Relaxed structures from a DFT study of atomic O adsorbed on bare β-Si3N4(0001)

They can include metastable forms and reference structures, such as a clean host or a free molecule. Learned potentials proposed many of the starting structures, and made any amorphous part.

A slab (H18N60Si45), relaxed in r2SCAN+rVV10 with the first 60 atoms held:
123
Lattice="13.1581 0 0 -6.5791 11.3953 0 0 0 24" pbc="T T F"
H 10.907 0.976 5
H 6.859 1.361 5
H 1.971 1.461 5
H 4.328 4.775 5
H 0.28 5.159 5
H 8.55 5.26 5
H -2.251 8.573 5
H 6.859 8.957 5
H 1.971 9.058 5
H 4.546 1.866 5.36
H -0.657 2.727 5.36
H 9.268 3.005 5.359
H -2.033 5.664 5.36
H 5.922 6.525 5.36
H 2.689 6.803 5.359
H 4.546 9.463 5.36
H -0.657 10.323 5.36
H -3.89 10.602 5.359
N 8.772 0 6.197
Si 10.487 0.212 6.197
Si 7.731 1.379 6.197
Si 1.52 2.207 6.197
N -0.203 2.392 6.197
N 4.609 2.426 6.197
N 8.752 2.779 6.197
N 2.193 3.798 6.197
Si 3.908 4.011 6.197
Si 1.152 5.177 6.197
Si 8.099 6.006 6.197
N -1.97 6.225 6.197
N 6.376 6.191 6.197
N 2.173 6.577 6.197
N -4.386 7.597 6.197
Si -2.672 7.809 6.197
Si 7.731 8.975 6.197
Si 1.52 9.804 6.197
N -0.203 9.989 6.197
N 4.609 10.023 6.197
N -4.406 10.375 6.197
N 4.386 0 7.649
N 10.985 1.02 7.649
N 1.97 1.372 7.649
N 6.782 1.406 7.649
Si 5.059 1.591 7.649
Si -1.152 2.42 7.649
Si 9.251 3.586 7.649
N -2.193 3.799 7.649
N 4.406 4.818 7.649
N 0.203 5.205 7.649
N 8.549 5.171 7.649
Si -1.52 5.389 7.649
Si 5.427 6.218 7.649
Si 2.672 7.384 7.649
N 4.386 7.597 7.649
N -2.173 8.617 7.649
N 1.97 8.969 7.649
N 6.782 9.003 7.649
Si 5.059 9.188 7.649
Si -1.152 10.017 7.649
Si -3.908 11.183 7.649
Si 3.881 3.968 9.048
N 8.792 0.018 9.119
Si 10.53 0.178 9.084
Si 7.746 1.416 9.078
Si 1.458 2.194 9.076
N -0.254 2.353 9.122
N 4.636 2.413 9.115
N 8.714 2.849 9.126
N 2.157 3.777 9.106
Si 1.161 5.212 9.077
Si 8.069 6.009 9.102
N -1.926 6.204 9.134
N 6.341 6.151 9.119
N 2.161 6.625 9.115
N -4.361 7.586 9.081
Si -2.637 7.772 9.053
Si 7.752 8.967 9.069
Si 1.505 9.829 9.065
N -0.21 10.024 9.094
N 4.717 10.018 9.137
N -4.444 10.42 9.111
N -2.206 8.789 10.356
N 4.215 4.85 10.48
N 2.029 9.056 10.535
N 10.906 1.028 10.558
N 6.8 1.333 10.552
N 1.962 1.425 10.591
Si -1.206 2.42 10.641
N 10.93 3.805 10.574
N 0.233 5.146 10.551
N 8.535 5.284 10.636
Si 5.339 6.169 10.605
Si 2.693 7.441 10.629
N 4.413 7.621 10.582
N 6.955 8.872 10.61
Si -1.135 10.096 10.608
Si -3.953 11.203 10.617
N 4.333 0.046 10.683
Si 5.066 1.628 10.664
Si 9.211 3.644 10.659
Si -1.504 5.37 10.658
Si 5.197 9.167 10.678
N -3.114 8.569 11.405
Si -4.804 9.049 11.701
Si 7.959 1.457 11.798
Si 1.301 2.436 11.796
Si 3.868 3.851 11.798
Si 1.359 5.324 11.806
Si 1.348 9.968 11.79
Si 3.899 11.355 11.8
Si 7.668 6.07 11.927
N -0.277 2.428 12.047
N 4.638 2.471 12.048
N 2.189 6.671 12.038
N -0.228 10.061 12.022
N 8.737 2.831 12.052
N 6.09 5.909 12.073
N -1.846 6.082 12.142
N 4.705 10 12.052
Si -3.025 7.145 12.25
N 8.801 0.001 12.261
N 2.181 3.853 12.264
N 8.486 7.346 12.722
